Relaxed structures from a DFT study of Ta on Ga's site in GaN (P63mc)

They can include metastable forms and reference structures, such as a clean host or a free molecule. Learned potentials proposed many of the starting structures, and made any amorphous part.

A periodic cell (Ga149N150Ta, charge +2), relaxed in HSE06:
300
Lattice="15.9242 0 0 -7.9621 13.7908 0 0 0 15.534" pbc="T T T"
Ga 6.383 1.84 -0.002
Ga 9.54 1.84 -0.002
Ga 3.258 1.861 0.015
Ga 12.665 1.861 0.015
Ga -1.65 4.65 0.015
Ga 1.648 4.65 0.015
Ga 4.795 4.607 0
Ga 11.128 4.607 0
Ga -3.194 7.366 -0.002
Ga -0.001 7.368 0.002
Ga 3.193 7.366 -0.002
Ga -4.772 10.1 -0.002
Ga 4.771 10.1 -0.002
Ga 7.961 10.092 0
Ga -6.353 12.796 0.015
Ga 6.351 12.796 0.015
Ga -3.174 12.864 0.002
Ga 3.172 12.864 0.002
N -0.001 1.839 1.905
N 6.37 1.84 1.949
N 9.553 1.84 1.949
N 4.776 4.596 1.95
N 7.961 4.597 1.949
N 11.147 4.596 1.95
N -3.187 7.355 1.949
N 3.185 7.355 1.949
N 6.369 7.355 1.949
N 9.554 7.355 1.949
N -4.779 10.112 1.949
N -1.594 10.113 1.95
N 1.592 10.113 1.95
N 4.777 10.112 1.949
N 7.961 10.114 1.95
N -0.001 12.872 1.95
N 3.186 1.84 1.952
N 12.737 1.84 1.952
N -1.595 4.598 1.952
N 1.594 4.598 1.952
N -0.001 7.354 1.952
N -6.371 12.869 1.952
N -3.187 12.872 1.952
N 3.185 12.872 1.952
N 6.369 12.869 1.952
Ga 1.647 0.887 2.62
Ga 4.795 0.913 2.598
Ga 7.961 0.917 2.591
Ga 11.128 0.913 2.598
Ga 14.276 0.887 2.62
Ga -0.001 3.741 2.62
Ga 3.196 3.684 2.604
Ga 6.373 3.679 2.591
Ga 9.55 3.679 2.591
Ga 12.727 3.684 2.604
Ga 4.78 6.438 2.591
Ga 7.961 6.436 2.589
Ga 11.143 6.438 2.591
Ga -1.597 6.454 2.598
Ga 1.596 6.454 2.598
Ga -3.184 9.195 2.591
Ga -0.001 9.199 2.59
Ga 3.182 9.195 2.591
Ga 6.368 9.189 2.591
Ga 9.555 9.189 2.591
Ga -4.764 11.939 2.598
Ga -1.589 11.949 2.59
Ga 1.587 11.949 2.59
Ga 4.762 11.939 2.598
Ga 7.961 11.938 2.604
N 1.589 0.921 4.542
N 4.775 0.92 4.543
N 7.961 0.919 4.54
N 11.148 0.92 4.543
N 14.334 0.921 4.542
N -0.001 3.674 4.542
N 3.183 3.677 4.545
N 6.368 3.677 4.54
N 9.554 3.677 4.54
N 12.74 3.677 4.545
N -1.593 6.434 4.543
N 1.591 6.434 4.543
N 4.776 6.435 4.54
N 7.961 6.436 4.539
N 11.147 6.435 4.54
N -3.186 9.194 4.54
N -0.001 9.193 4.54
N 3.184 9.194 4.54
N 6.369 9.194 4.54
N 9.554 9.194 4.54
N -4.779 11.953 4.543
N -1.594 11.952 4.54
N 1.592 11.952 4.54
N 4.778 11.953 4.543
N 7.961 11.953 4.545
Ga -0.001 1.839 5.191
Ga 3.192 1.842 5.189
Ga 6.372 1.84 5.18
Ga 9.551 1.84 5.18
Ga 12.731 1.842 5.189
Ga -1.6 4.602 5.189
Ga 1.598 4.602 5.189
Ga 4.782 4.6 5.181
Ga 7.961 4.598 5.177
Ga 11.141 4.6 5.181
Ga -3.189 7.357 5.18
Ga -0.001 7.359 5.181
Ga 3.187 7.357 5.18
Ga 6.37 7.354 5.177
Ga 9.553 7.354 5.177
Ga -4.778 10.109 5.18
Ga -1.593 10.113 5.178
Ga 1.591 10.113 5.178
Ga 4.776 10.109 5.18
Ga 7.961 10.107 5.181
Ga -6.369 12.863 5.189
Ga -3.182 12.869 5.181
Ga -0.001 12.871 5.178
Ga 3.181 12.869 5.181
Ga 6.368 12.863 5.189
N -0.001 1.839 7.138
N 3.183 1.838 7.136
N 6.369 1.839 7.13
N 9.554 1.839 7.13
N 12.74 1.838 7.136
N -1.592 4.596 7.136
N 1.59 4.596 7.136
N 4.777 4.597 7.131
N 7.961 4.597 7.129
N 11.146 4.597 7.131
N -3.186 7.355 7.13
N -0.001 7.355 7.131
N 3.184 7.355 7.13
N 6.369 7.355 7.129
N 9.554 7.355 7.129
N -4.778 10.113 7.13
N -1.593 10.113 7.129
N 1.592 10.113 7.129
N 4.777 10.113 7.13
N 7.961 10.113 7.131
N -6.371 12.873 7.136
N -3.186 12.871 7.131
N -0.001 12.871 7.129
N 3.184 12.871 7.131
N 6.369 12.873 7.136
Ga 1.594 0.918 7.772
Ga 4.781 0.917 7.765
Ga 7.961 0.918 7.764
Ga 11.141 0.917 7.765
Ga 14.329 0.918 7.772
Ga -0.001 3.68 7.772
Ga 3.188 3.68 7.766
Ga 6.371 3.678 7.765
Ga 9.552 3.678 7.765
Ga 12.735 3.68 7.766
Ga -1.594 6.441 7.765
Ga 1.592 6.441 7.765
Ga 4.778 6.437 7.765
Ga 7.961 6.436 7.764
Ga 11.145 6.437 7.765
Ga -3.185 9.194 7.764
Ga -0.001 9.196 7.764
Ga 3.183 9.194 7.764
Ga 6.368 9.192 7.765
Ga 9.554 9.192 7.765
Ga -4.774 11.949 7.765
Ga 4.772 11.949 7.765
Ga 7.961 11.947 7.766
Ga -1.591 11.951 7.764
Ga 1.59 11.951 7.764
N 1.592 0.919 9.734
N 4.779 0.918 9.72
N 7.961 0.918 9.717
N 11.144 0.918 9.72
N 14.331 0.919 9.734
N -0.001 3.678 9.734
N 3.186 3.679 9.722
N 6.37 3.677 9.718
N 9.553 3.677 9.718
N 12.737 3.679 9.722
N -1.593 6.438 9.72
N 1.592 6.438 9.72
N 4.777 6.436 9.718
N 7.961 6.436 9.717
N 11.146 6.436 9.718
N -3.185 9.194 9.717
N -0.001 9.194 9.717
N 3.183 9.194 9.717
N 6.369 9.193 9.718
N 9.554 9.193 9.718
N 7.961 11.949 9.722
N -4.776 11.951 9.72
N -1.593 11.952 9.717
N 1.591 11.952 9.717
N 4.775 11.951 9.72
Ga -0.001 1.839 10.342
Ga 3.196 1.842 10.343
Ga 6.373 1.84 10.349
Ga 9.55 1.84 10.349
Ga 12.727 1.842 10.343
Ga -1.602 4.605 10.343
Ga 1.6 4.605 10.343
Ga -3.189 7.358 10.349
Ga -0.001 7.36 10.349
Ga 3.187 7.358 10.349
Ga -4.777 10.109 10.349
Ga 4.776 10.109 10.349
Ga -6.368 12.86 10.343
Ga -3.181 12.869 10.349
Ga 3.18 12.869 10.349
Ga 6.366 12.86 10.343
Ga 4.783 4.6 10.35
Ga 7.961 4.598 10.35
Ga 11.14 4.6 10.35
Ga 6.37 7.354 10.35
Ga 9.552 7.354 10.35
Ga -1.593 10.113 10.35
Ga 1.591 10.113 10.35
Ga 7.961 10.106 10.35
Ga -0.001 12.871 10.35
N -0.001 1.839 12.342
N 3.192 1.842 12.31
N 6.371 1.84 12.305
N 9.552 1.84 12.305
N 12.731 1.842 12.31
N -1.6 4.602 12.31
N 1.598 4.602 12.31
N 4.778 4.598 12.307
N 7.961 4.598 12.306
N 11.145 4.598 12.307
N -3.188 7.356 12.305
N -0.001 7.356 12.306
N 3.186 7.356 12.305
N 6.37 7.355 12.306
N 9.553 7.355 12.306
N -4.778 10.111 12.305
N -1.593 10.113 12.305
N 1.592 10.113 12.305
N 4.777 10.111 12.305
N 7.961 10.111 12.307
N -6.369 12.863 12.31
N -3.185 12.871 12.306
N -0.001 12.871 12.305
N 3.183 12.871 12.306
N 6.368 12.863 12.31
Ga 1.619 0.903 12.868
Ga 4.792 0.914 12.934
Ga 7.961 0.917 12.937
Ga 11.131 0.914 12.934
Ga 14.303 0.903 12.868
Ga -0.001 3.709 12.868
Ga 3.195 3.684 12.935
Ga 6.373 3.678 12.938
Ga 9.55 3.678 12.938
Ga 12.728 3.684 12.935
Ga 4.779 6.439 12.938
Ga 7.961 6.436 12.939
Ga 11.143 6.439 12.938
Ga -1.596 6.451 12.934
Ga 1.595 6.451 12.934
Ga -3.184 9.195 12.937
Ga -0.001 9.198 12.939
Ga 3.182 9.195 12.937
Ga 6.368 9.189 12.938
Ga 9.555 9.189 12.938
Ga -4.766 11.941 12.934
Ga -1.589 11.949 12.939
Ga 1.588 11.949 12.939
Ga 4.764 11.941 12.934
Ga 7.961 11.939 12.935
N 1.599 0.915 14.9
N 4.784 0.914 14.892
N 7.961 0.916 14.892
N 11.139 0.914 14.892
N 14.324 0.915 14.9
N -0.001 3.685 14.9
N 3.184 3.677 14.896
N 6.37 3.675 14.894
N 9.553 3.675 14.894
N 12.739 3.677 14.896
N -1.592 6.445 14.892
N 1.591 6.445 14.892
N 4.775 6.437 14.894
N 7.961 6.436 14.894
N 11.148 6.437 14.894
N -3.182 9.196 14.892
N -0.001 9.195 14.894
N 3.181 9.196 14.892
N 6.367 9.194 14.894
N 9.556 9.194 14.894
N -4.77 11.948 14.892
N 4.768 11.948 14.892
N -1.592 11.951 14.894
N 1.591 11.951 14.894
N 7.961 11.952 14.896
Ta -0.001 1.839 15.498
Ga 7.961 4.6 15.531
Ga 6.371 7.353 15.531
Ga 9.551 7.353 15.531
Ga -1.591 10.114 15.532
Ga 1.59 10.114 15.532
Ga -0.001 12.869 15.532

A periodic cell (Ga149N150Ta, charge +1, net moment 1 μB), relaxed in HSE06:
300
Lattice="15.9242 0 0 -7.9621 13.7908 0 0 0 15.534" pbc="T T T"
Ga -0.002 1.837 -0.001
Ga 3.183 1.836 0
Ga 6.369 1.836 0
Ga 9.555 1.835 0.001
Ga 12.739 1.837 -0.001
Ga -1.593 4.596 0
Ga 1.589 4.594 0.003
Ga 4.775 4.593 0.007
Ga 7.963 4.593 0.007
Ga 11.149 4.594 0.003
Ga -3.183 7.356 0.002
Ga -0.003 7.356 0.002
Ga 3.18 7.356 0.005
Ga 6.369 7.354 0.006
Ga 9.558 7.356 0.006
Ga -4.775 10.115 0
Ga -1.593 10.115 -0.001
Ga 1.589 10.115 0
Ga 4.776 10.113 0.004
Ga 7.961 10.113 0.004
Ga -6.37 12.87 -0.001
Ga -3.185 12.871 -0.001
Ga -0.001 12.871 -0.001
Ga 3.183 12.87 -0.001
Ga 6.369 12.871 -0.001
N 6.369 12.871 1.95
N -0.001 1.838 1.951
N 3.184 1.838 1.952
N 6.369 1.839 1.952
N 9.554 1.838 1.952
N 12.739 1.838 1.951
N -1.593 4.597 1.952
N 1.591 4.596 1.954
N 4.776 4.598 1.958
N 7.962 4.598 1.958
N 11.147 4.596 1.954
N -3.185 7.356 1.953
N -0.001 7.356 1.953
N 3.185 7.354 1.957
N 6.369 7.354 1.959
N 9.553 7.354 1.957
N -4.777 10.114 1.951
N -1.593 10.114 1.951
N 1.591 10.114 1.951
N 4.778 10.111 1.956
N 7.96 10.111 1.956
N -6.37 12.871 1.95
N -3.185 12.872 1.951
N -0.001 12.872 1.951
N 3.184 12.871 1.95
Ga 1.591 0.919 2.585
Ga 4.776 0.919 2.587
Ga 7.961 0.919 2.587
Ga 11.147 0.919 2.586
Ga 14.331 0.92 2.586
Ga -0.002 3.676 2.587
Ga 3.181 3.675 2.587
Ga 6.369 3.675 2.588
Ga 9.557 3.675 2.587
Ga 12.74 3.676 2.587
Ga -1.593 6.435 2.587
Ga 1.588 6.434 2.586
Ga 4.776 6.436 2.595
Ga 7.962 6.436 2.595
Ga 11.15 6.434 2.587
Ga -3.184 9.195 2.587
Ga -0.002 9.195 2.587
Ga 3.181 9.195 2.585
Ga 6.369 9.193 2.594
Ga 9.557 9.195 2.585
Ga -4.777 11.953 2.586
Ga -1.593 11.953 2.587
Ga 1.591 11.953 2.586
Ga 4.776 11.955 2.584
Ga 7.961 11.955 2.584
N 1.591 0.92 4.538
N 4.777 0.92 4.54
N 7.961 0.92 4.54
N 11.147 0.92 4.539
N 14.331 0.92 4.539
N -0.001 3.677 4.54
N 3.182 3.677 4.541
N 6.369 3.677 4.542
N 9.556 3.677 4.541
N 12.739 3.677 4.54
N -1.593 6.435 4.54
N 1.589 6.435 4.54
N 11.149 6.435 4.54
N -3.185 9.195 4.54
N -0.002 9.195 4.54
N 3.18 9.195 4.538
N 9.558 9.195 4.538
N -4.777 11.953 4.539
N -1.593 11.953 4.54
N 1.591 11.953 4.539
N 4.776 11.955 4.537
N 7.962 11.955 4.537
N 4.777 6.438 4.557
N 7.96 6.438 4.557
N 6.369 9.191 4.556
Ga -0.001 1.839 5.174
Ga 3.183 1.836 5.173
Ga 6.369 1.836 5.175
Ga 9.555 1.836 5.173
Ga 12.739 1.839 5.174
Ga -1.593 4.597 5.174
Ga 1.588 4.596 5.174
Ga 4.774 4.589 5.168
Ga 7.964 4.589 5.168
Ga 11.15 4.596 5.174
Ga -3.182 7.357 5.173
Ga -0.004 7.357 5.173
Ga 3.173 7.36 5.167
Ga 6.369 7.354 5.186
Ga 9.565 7.36 5.167
Ga -4.773 10.117 5.174
Ga -1.593 10.116 5.175
Ga 1.587 10.117 5.174
Ga 4.767 10.12 5.164
Ga 7.97 10.12 5.164
Ga -6.368 12.874 5.172
Ga -3.185 12.872 5.174
Ga -0.002 12.872 5.174
Ga 3.182 12.874 5.172
Ga 6.369 12.874 5.171
N -0.001 1.839 7.128
N 3.183 1.837 7.127
N 6.369 1.842 7.131
N 9.555 1.837 7.127
N 12.739 1.839 7.128
N -1.593 4.598 7.128
N 1.589 4.598 7.129
N 4.772 4.588 7.129
N 7.966 4.588 7.129
N 11.149 4.598 7.129
N -3.181 7.359 7.127
N -0.005 7.359 7.127
N 3.169 7.361 7.126
N 9.569 7.361 7.126
N -4.775 10.116 7.129
N -1.593 10.117 7.129
N 1.588 10.116 7.129
N 4.762 10.123 7.118
N 7.975 10.123 7.118
N -6.367 12.874 7.126
N -3.185 12.874 7.128
N -0.002 12.874 7.128
N 3.181 12.874 7.126
N 6.369 12.872 7.127
N 6.369 7.353 7.189
Ga 4.736 6.417 7.717
Ga 8.002 6.417 7.718
Ga 6.369 9.242 7.714
Ga 1.59 0.92 7.761
Ga 4.776 0.919 7.763
Ga 7.962 0.919 7.763
Ga 11.148 0.92 7.761
Ga 14.331 0.921 7.762
Ga -0.004 3.676 7.763
Ga 3.172 3.669 7.76
Ga 6.369 3.675 7.761
Ga 9.566 3.669 7.76
Ga 12.742 3.676 7.763
Ga -1.593 6.436 7.762
Ga 1.575 6.435 7.762
Ga 11.162 6.434 7.762
Ga -3.182 9.197 7.764
Ga -0.004 9.197 7.764
Ga 3.175 9.2 7.762
Ga 9.562 9.2 7.762
Ga -4.775 11.956 7.762
Ga -1.593 11.954 7.763
Ga 1.589 11.956 7.762
Ga 4.772 11.963 7.758
Ga 7.966 11.963 7.757
N 1.588 0.919 9.715
N 4.776 0.924 9.718
N 7.962 0.924 9.718
N 11.15 0.919 9.715
N 14.331 0.919 9.716
N -0.004 3.674 9.717
N 3.168 3.666 9.715
N 6.369 3.692 9.72
N 9.571 3.665 9.715
N 12.742 3.674 9.717
N -1.593 6.432 9.716
N 1.563 6.432 9.717
N 4.678 6.417 9.712
N 8.061 6.415 9.714
N 11.175 6.432 9.717
N -3.184 9.196 9.719
N -0.003 9.196 9.718
N 3.18 9.199 9.72
N 6.368 9.242 9.679
N 9.557 9.199 9.72
N -4.776 11.957 9.717
N -1.593 11.956 9.717
N 1.59 11.957 9.717
N 4.773 11.963 9.712
N 7.965 11.962 9.712
Ta 6.37 7.297 10.24
Ga -0.003 1.837 10.354
Ga 3.176 1.827 10.356
Ga 6.369 1.833 10.356
Ga 9.562 1.826 10.356
Ga 12.741 1.837 10.354
Ga 4.747 4.543 10.366
Ga 7.992 4.542 10.366
Ga -1.593 4.595 10.355
Ga 1.578 4.593 10.358
Ga 11.16 4.593 10.358
Ga -3.167 7.359 10.358
Ga -0.019 7.359 10.358
Ga 3.103 7.375 10.377
Ga 9.636 7.375 10.377
Ga -4.767 10.124 10.356
Ga -1.593 10.119 10.355
Ga 1.58 10.124 10.356
Ga 4.753 10.147 10.362
Ga 7.984 10.147 10.361
Ga -6.366 12.877 10.355
Ga -3.183 12.874 10.354
Ga -0.003 12.874 10.354
Ga 3.179 12.877 10.355
Ga 6.369 12.877 10.354
N -0.001 1.837 12.307
N 3.182 1.835 12.308
N 6.369 1.839 12.307
N 9.556 1.835 12.308
N 12.739 1.837 12.307
N -1.593 4.597 12.307
N 1.59 4.596 12.309
N 4.771 4.587 12.307
N 7.967 4.587 12.308
N 11.148 4.596 12.309
N 6.369 7.335 12.287
N -3.183 7.356 12.31
N -0.003 7.356 12.31
N 3.178 7.354 12.319
N 9.561 7.354 12.319
N -4.778 10.113 12.308
N -1.593 10.115 12.307
N 1.592 10.113 12.308
N 4.778 10.107 12.306
N 7.96 10.107 12.306
N -6.372 12.868 12.307
N -3.186 12.872 12.306
N -0.001 12.872 12.306
N 3.185 12.868 12.307
N 6.369 12.867 12.306
Ga 1.589 0.916 12.946
Ga 4.776 0.917 12.945
Ga 7.962 0.917 12.946
Ga 11.149 0.916 12.946
Ga 14.331 0.918 12.944
Ga -0.004 3.674 12.946
Ga 12.742 3.674 12.946
Ga -1.593 6.434 12.948
Ga -3.183 9.195 12.946
Ga -0.003 9.195 12.946
Ga 6.369 9.198 12.949
Ga -4.777 11.953 12.945
Ga -1.593 11.953 12.944
Ga 1.59 11.953 12.945
Ga 4.777 11.953 12.947
Ga 7.961 11.954 12.947
Ga 3.173 3.668 12.952
Ga 6.369 3.67 12.952
Ga 9.566 3.667 12.952
Ga 1.579 6.431 12.955
Ga 4.755 6.414 12.961
Ga 7.983 6.413 12.962
Ga 11.159 6.431 12.955
Ga 3.179 9.197 12.954
Ga 9.559 9.197 12.954
N 1.591 0.918 14.897
N 4.777 0.92 14.896
N 7.961 0.92 14.896
N 11.147 0.918 14.897
N 14.331 0.917 14.895
N -0.001 3.676 14.897
N 3.184 3.677 14.9
N 6.369 3.679 14.9
N 9.554 3.677 14.9
N 12.739 3.676 14.897
N -1.593 6.435 14.899
N 1.59 6.434 14.903
N 4.776 6.435 14.9
N 7.962 6.435 14.9
N 11.148 6.434 14.903
N -3.185 9.194 14.897
N -0.001 9.194 14.897
N 3.185 9.193 14.902
N 6.369 9.189 14.897
N 9.553 9.193 14.902
N 4.777 11.949 14.897
N 7.961 11.949 14.897
N -4.778 11.952 14.896
N -1.593 11.953 14.896
N 1.591 11.952 14.896

A periodic cell (Ga149N150Ta, charge +2), relaxed in DD-r2SCAN (18.4% exact exchange):
300
Lattice="15.8551 0 0 -7.9275 13.7309 0 0 0 15.4707" pbc="T T T"
Ga 6.356 1.833 -0.001
Ga 9.498 1.833 -0.001
Ga 3.245 1.853 0.016
Ga 12.609 1.852 0.016
Ga -1.642 4.631 0.016
Ga 1.641 4.631 0.016
Ga 4.774 4.588 0
Ga 11.08 4.588 0
Ga -3.18 7.335 -0.001
Ga -0.001 7.337 0.003
Ga 3.179 7.335 -0.001
Ga 7.927 10.049 0
Ga -4.752 10.056 -0.001
Ga -1.584 10.071 -0.001
Ga 1.583 10.071 -0.001
Ga 4.75 10.056 -0.001
Ga -6.324 12.74 0.016
Ga 6.323 12.74 0.016
Ga -3.16 12.809 0.003
Ga -0.001 12.813 -0.001
Ga 3.158 12.809 0.003
N -0.001 1.831 1.902
N 3.172 1.832 1.945
N 6.342 1.832 1.942
N 9.512 1.832 1.942
N 12.682 1.832 1.945
N -1.588 4.578 1.945
N 1.587 4.578 1.945
N 4.755 4.577 1.942
N 7.927 4.577 1.941
N 11.099 4.577 1.942
N -3.173 7.323 1.942
N -0.001 7.322 1.944
N 3.172 7.323 1.942
N 6.342 7.323 1.941
N 9.512 7.323 1.941
N -4.758 10.068 1.942
N -1.587 10.069 1.942
N 1.585 10.069 1.942
N 4.757 10.068 1.942
N 7.927 10.071 1.942
N -6.343 12.814 1.945
N -3.173 12.816 1.944
N -0.001 12.816 1.942
N 3.171 12.816 1.944
N 6.342 12.814 1.945
Ga 1.639 0.884 2.612
Ga 4.774 0.91 2.588
Ga 7.927 0.914 2.581
Ga 11.08 0.91 2.588
Ga 14.214 0.884 2.612
Ga -0.001 3.725 2.612
Ga 3.182 3.669 2.594
Ga 6.345 3.663 2.581
Ga 9.508 3.663 2.581
Ga 12.672 3.669 2.594
Ga -1.59 6.426 2.588
Ga 1.589 6.426 2.588
Ga 4.759 6.411 2.581
Ga 7.927 6.408 2.579
Ga 11.094 6.411 2.581
Ga 6.34 9.15 2.581
Ga 9.513 9.15 2.581
Ga -3.17 9.155 2.581
Ga -0.001 9.159 2.58
Ga 3.169 9.155 2.581
Ga -4.744 11.888 2.588
Ga -1.582 11.898 2.58
Ga 1.581 11.898 2.58
Ga 4.742 11.888 2.588
Ga 7.927 11.887 2.594
N 1.581 0.917 4.526
N 4.754 0.916 4.525
N 7.927 0.916 4.522
N 11.1 0.916 4.525
N 14.272 0.917 4.526
N -0.001 3.658 4.526
N 3.169 3.661 4.528
N 6.341 3.661 4.522
N 9.513 3.661 4.522
N 12.685 3.661 4.528
N -1.586 6.406 4.525
N 1.584 6.406 4.525
N 4.755 6.408 4.522
N 7.927 6.408 4.521
N 11.098 6.408 4.522
N -3.172 9.154 4.522
N -0.001 9.154 4.522
N 3.17 9.154 4.522
N 6.341 9.155 4.522
N 9.512 9.155 4.522
N -4.759 11.902 4.525
N -1.587 11.901 4.522
N 1.585 11.901 4.522
N 4.757 11.902 4.525
N 7.927 11.902 4.528
Ga -0.001 1.831 5.173
Ga 3.178 1.834 5.17
Ga 6.345 1.832 5.16
Ga 9.509 1.833 5.16
Ga 12.676 1.834 5.17
Ga -1.593 4.582 5.17
Ga 1.591 4.582 5.17
Ga 4.761 4.58 5.161
Ga 7.927 4.578 5.157
Ga 11.092 4.58 5.161
Ga -3.175 7.325 5.16
Ga -0.001 7.327 5.161
Ga 3.173 7.325 5.16
Ga 6.343 7.323 5.157
Ga 9.511 7.323 5.157
Ga -4.757 10.066 5.16
Ga -1.586 10.07 5.158
Ga 1.584 10.07 5.158
Ga 4.756 10.066 5.16
Ga 7.927 10.063 5.161
Ga -6.341 12.807 5.17
Ga -3.168 12.814 5.161
Ga -0.001 12.815 5.158
Ga 3.167 12.814 5.161
Ga 6.34 12.807 5.17
N -0.001 1.831 7.111
N 3.169 1.83 7.108
N 6.341 1.831 7.101
N 9.512 1.831 7.101
N 12.685 1.83 7.108
N -1.585 4.576 7.108
N 1.583 4.576 7.108
N 4.756 4.577 7.102
N 7.927 4.577 7.1
N 11.098 4.577 7.102
N -3.172 7.323 7.101
N -0.001 7.323 7.102
N 3.17 7.323 7.101
N 6.341 7.323 7.1
N 9.512 7.323 7.1
N -4.758 10.069 7.101
N -1.586 10.069 7.1
N 1.585 10.069 7.1
N 4.756 10.069 7.101
N 7.927 10.07 7.102
N -6.343 12.817 7.108
N -3.172 12.816 7.102
N -0.001 12.816 7.1
N 3.17 12.816 7.102
N 6.342 12.817 7.108
Ga 1.587 0.914 7.742
Ga 4.761 0.914 7.735
Ga 7.927 0.914 7.733
Ga 11.093 0.914 7.735
Ga 14.266 0.914 7.742
Ga -0.001 3.664 7.742
Ga 3.174 3.664 7.736
Ga 6.343 3.662 7.734
Ga 9.51 3.662 7.734
Ga 12.679 3.664 7.736
Ga -1.587 6.413 7.735
Ga 1.585 6.413 7.735
Ga 4.757 6.409 7.734
Ga 7.927 6.408 7.733
Ga 11.096 6.409 7.734
Ga -3.171 9.155 7.733
Ga -0.001 9.156 7.734
Ga 3.169 9.155 7.733
Ga 6.341 9.152 7.734
Ga 9.513 9.152 7.734
Ga -4.753 11.897 7.735
Ga -1.584 11.899 7.734
Ga 1.583 11.899 7.734
Ga 4.752 11.897 7.735
Ga 7.927 11.895 7.736
N 1.585 0.915 9.696
N 4.758 0.915 9.681
N 7.927 0.915 9.678
N 11.096 0.915 9.681
N 14.269 0.915 9.696
N -0.001 3.662 9.696
N 3.172 3.663 9.683
N 6.342 3.662 9.679
N 9.512 3.662 9.679
N 12.681 3.663 9.683
N -1.587 6.41 9.681
N 1.585 6.41 9.681
N 4.756 6.408 9.679
N 7.927 6.408 9.678
N 11.098 6.408 9.679
N -3.171 9.154 9.678
N -0.001 9.155 9.678
N 3.17 9.154 9.678
N 6.341 9.154 9.679
N 9.513 9.154 9.679
N -4.755 11.899 9.681
N -1.586 11.9 9.678
N 1.584 11.9 9.678
N 4.754 11.899 9.681
N 7.927 11.898 9.683
Ga -0.001 1.831 10.303
Ga 3.182 1.834 10.302
Ga 6.346 1.832 10.308
Ga 9.508 1.832 10.308
Ga 12.672 1.834 10.302
Ga -1.595 4.586 10.302
Ga 1.594 4.586 10.302
Ga 4.762 4.581 10.309
Ga 7.927 4.579 10.309
Ga 11.091 4.581 10.309
Ga -3.175 7.326 10.308
Ga -0.001 7.328 10.308
Ga 3.174 7.326 10.308
Ga 6.343 7.322 10.309
Ga 9.511 7.322 10.309
Ga -4.756 10.065 10.308
Ga -1.586 10.07 10.309
Ga 1.584 10.07 10.309
Ga 4.755 10.065 10.308
Ga 7.927 10.062 10.309
Ga -6.34 12.804 10.302
Ga -3.168 12.813 10.308
Ga -0.001 12.815 10.309
Ga 3.166 12.813 10.308
Ga 6.338 12.804 10.302
N -0.001 1.831 12.295
N 3.179 1.834 12.261
N 6.343 1.832 12.256
N 9.51 1.832 12.256
N 12.675 1.834 12.261
N -1.593 4.583 12.261
N 1.592 4.583 12.261
N 4.758 4.578 12.258
N 7.927 4.578 12.256
N 11.096 4.578 12.258
N -3.174 7.324 12.256
N -0.001 7.324 12.257
N 3.172 7.324 12.256
N 6.342 7.323 12.256
N 9.512 7.323 12.256
N -4.758 10.067 12.256
N -1.586 10.069 12.255
N 1.585 10.069 12.255
N 4.756 10.067 12.256
N 7.927 10.068 12.258
N -6.341 12.807 12.261
N -3.171 12.815 12.257
N -0.001 12.816 12.255
N 3.169 12.815 12.257
N 6.34 12.807 12.261
Ga 1.613 0.899 12.817
Ga 14.24 0.899 12.817
Ga -0.001 3.695 12.817
Ga 4.771 0.91 12.882
Ga 7.927 0.913 12.885
Ga 11.082 0.91 12.882
Ga 3.182 3.668 12.883
Ga 6.346 3.663 12.887
Ga 9.508 3.663 12.887
Ga 12.672 3.668 12.883
Ga -1.589 6.424 12.882
Ga 1.588 6.424 12.882
Ga 4.759 6.411 12.887
Ga 7.927 6.408 12.888
Ga 11.095 6.411 12.887
Ga 6.34 9.15 12.887
Ga 9.514 9.15 12.887
Ga -3.17 9.155 12.885
Ga -0.001 9.159 12.887
Ga 3.168 9.155 12.885
Ga -4.745 11.89 12.882
Ga -1.582 11.898 12.887
Ga 1.581 11.898 12.887
Ga 4.744 11.89 12.882
Ga 7.927 11.887 12.883
N 1.595 0.909 14.838
N 4.764 0.91 14.832
N 7.927 0.912 14.832
N 11.089 0.91 14.832
N 14.258 0.909 14.838
N -0.001 3.674 14.838
N 3.17 3.661 14.837
N 6.342 3.66 14.834
N 9.512 3.66 14.834
N 12.684 3.661 14.837
N -1.586 6.418 14.832
N 1.584 6.418 14.832
N 4.754 6.409 14.834
N 7.927 6.408 14.834
N 11.099 6.409 14.834
N -3.169 9.156 14.832
N -0.001 9.156 14.833
N 3.167 9.156 14.832
N 6.339 9.155 14.834
N 9.514 9.155 14.834
N -4.748 11.896 14.832
N -1.585 11.899 14.833
N 1.583 11.899 14.833
N 4.747 11.896 14.832
N 7.927 11.901 14.837
Ta -0.001 1.831 15.435
Ga 7.927 4.58 15.469
Ga 6.344 7.322 15.469
Ga 9.51 7.322 15.469
